Relaxed structures: Fm-3m SrF2(110) on I-42d ZnSnAs2(110)

2 cells of SrF2(110) on 1 of ZnSnAs2(110), with [1-12] along [1-11]; the film is strained by +1.4% and +1.3% in the plane and −1.1% along its normal. The learned potential PET-MAD placed the film on the substrate, for up to three pairs of terminations. DFT then relaxed up to 6 Å on each side of the interface, with the rest of the substrate held and the rest of the film rigid, and the same atoms of each slab alone.

The interface (22 As, 36 F, 11 Sn, 18 Sr and 11 Zn atoms), relaxed in r2SCAN+rVV10:
98
Lattice="7.1687 0 0 -2.3937 6.7572 0 0 0 53.76" pbc="T T F"
As 2.604 0.789 7.258
As 4.857 4.075 7.313
Sn -2.019 6.585 7.941
Zn 2.673 3.09 7.976
Zn 3.506 0.043 9.439
As 1.245 4.325 9.492
Sn -1.184 3.351 9.565
As 5.871 0.737 9.698
As 2.344 0.762 11.527
Sn 2.394 3.385 11.649
Zn -2.385 6.745 11.668
As 4.849 4.293 11.755
As 6.03 0.924 13.615
Sn 3.584 0 13.712
Zn -1.197 3.379 13.712
As 1.136 4.144 13.81
As 4.72 4.144 15.684
Sn 0 0 15.781
Zn 2.388 3.379 15.781
As 2.445 0.924 15.878
Zn 3.584 0 17.849
Sn -1.197 3.379 17.849
As 1.248 4.303 17.752
As 5.917 0.765 17.947
As 2.333 0.765 19.821
Zn 0 0 19.918
Sn 2.388 3.379 19.918
As 4.833 4.303 20.015
As 6.03 0.924 21.889
Sn 3.584 0 21.986
Zn -1.197 3.379 21.986
As 1.136 4.144 22.084
As 4.718 4.154 23.928
Sn 7.151 0.007 24.071
As 2.433 0.923 24.146
Zn 2.387 3.383 24.058
Sn -1.16 3.392 26.063
As 1.276 4.336 26.051
Zn 3.485 0.041 26.173
As 5.853 0.783 26.232
Sn 2.662 3.114 27.906
Zn -2.22 6.682 27.958
As 2.423 0.641 28.274
As 4.934 4.263 28.258
F 1.992 3.706 29.867
F 6.733 0.27 30.074
Sr -0.448 2.788 30.429
Sr 1.967 6.262 30.433
F 4.554 1.864 30.639
F -0.104 5.118 30.74
F 0.817 1.977 32.305
F 3.177 5.323 32.308
Sr -1.581 6.175 32.291
F 3.148 0.327 32.436
Sr 3.198 2.806 32.356
F 5.521 3.671 32.434
F 6.756 0.287 34.328
F 4.383 1.964 34.383
Sr -0.407 2.82 34.375
F 1.971 3.668 34.359
F -0.402 5.345 34.369
Sr 1.976 6.194 34.375
F 3.165 0.291 36.376
F 0.798 1.964 36.377
Sr 3.175 2.817 36.377
F 5.553 3.67 36.376
F 3.186 5.343 36.377
Sr -1.606 6.195 36.377
F 6.75 0.291 38.395
F 4.383 1.964 38.395
Sr -0.409 2.817 38.395
F 1.968 3.67 38.395
F -0.399 5.343 38.395
Sr 1.978 6.195 38.395
F 3.165 0.291 40.413
F 0.798 1.964 40.413
Sr 3.175 2.817 40.413
F 5.553 3.67 40.413
F 3.186 5.343 40.413
Sr -1.606 6.195 40.413
F 6.756 0.286 42.444
F 4.383 1.966 42.443
Sr -0.409 2.816 42.407
F 1.975 3.665 42.444
F -0.399 5.344 42.443
Sr 1.979 6.195 42.407
F 3.163 0.292 44.422
F 0.803 1.961 44.422
F 5.55 3.67 44.422
F 3.191 5.34 44.422
Sr 3.175 2.814 44.517
Sr -1.606 6.193 44.517
Sr -0.408 2.814 46.3
Sr 1.979 6.192 46.3
F 6.673 0.344 46.433
F 4.468 1.905 46.432
F 1.892 3.723 46.433
F -0.314 5.284 46.432

The strained slab of Fm-3m SrF2(110) alone (36 F and 18 Sr atoms), relaxed in r2SCAN+rVV10:
54
Lattice="7.1687 0 0 -2.3937 6.7572 0 0 0 30.24" pbc="T T F"
F 6.661 0.352 7.082
F 4.455 1.913 7.084
F 1.88 3.73 7.082
F -0.326 5.291 7.084
Sr -0.42 2.821 7.214
Sr 1.967 6.2 7.214
Sr 3.163 2.822 8.998
Sr -1.618 6.201 8.998
F 3.151 0.299 9.093
F 0.792 1.969 9.093
F 5.539 3.678 9.093
F 3.179 5.347 9.093
F 6.743 0.295 11.072
F 4.369 1.974 11.073
Sr -0.422 2.823 11.107
F 1.961 3.674 11.072
F -0.413 5.353 11.073
Sr 1.966 6.202 11.107
F 3.153 0.299 13.101
F 0.786 1.972 13.102
Sr 3.163 2.824 13.102
F 5.54 3.677 13.101
F 3.173 5.351 13.102
Sr -1.619 6.203 13.102
F 6.737 0.299 15.119
F 4.37 1.972 15.12
Sr -0.422 2.824 15.12
F 1.956 3.677 15.119
F -0.411 5.351 15.12
Sr 1.966 6.203 15.12
F 3.153 0.299 17.137
F 0.786 1.972 17.138
Sr 3.163 2.824 17.138
F 5.54 3.677 17.137
F 3.173 5.351 17.138
Sr -1.619 6.203 17.138
Sr -0.421 2.824 19.132
Sr 1.966 6.202 19.132
F 6.743 0.294 19.169
F 4.37 1.973 19.169
F 1.962 3.673 19.169
F -0.411 5.352 19.169
F 3.151 0.299 21.148
F 0.79 1.969 21.146
F 5.538 3.678 21.148
F 3.178 5.348 21.146
Sr 3.162 2.822 21.242
Sr -1.619 6.201 21.242
Sr -0.421 2.821 23.025
Sr 1.967 6.2 23.025
F 6.661 0.352 23.158
F 4.455 1.913 23.157
F 1.88 3.73 23.158
F -0.326 5.292 23.157
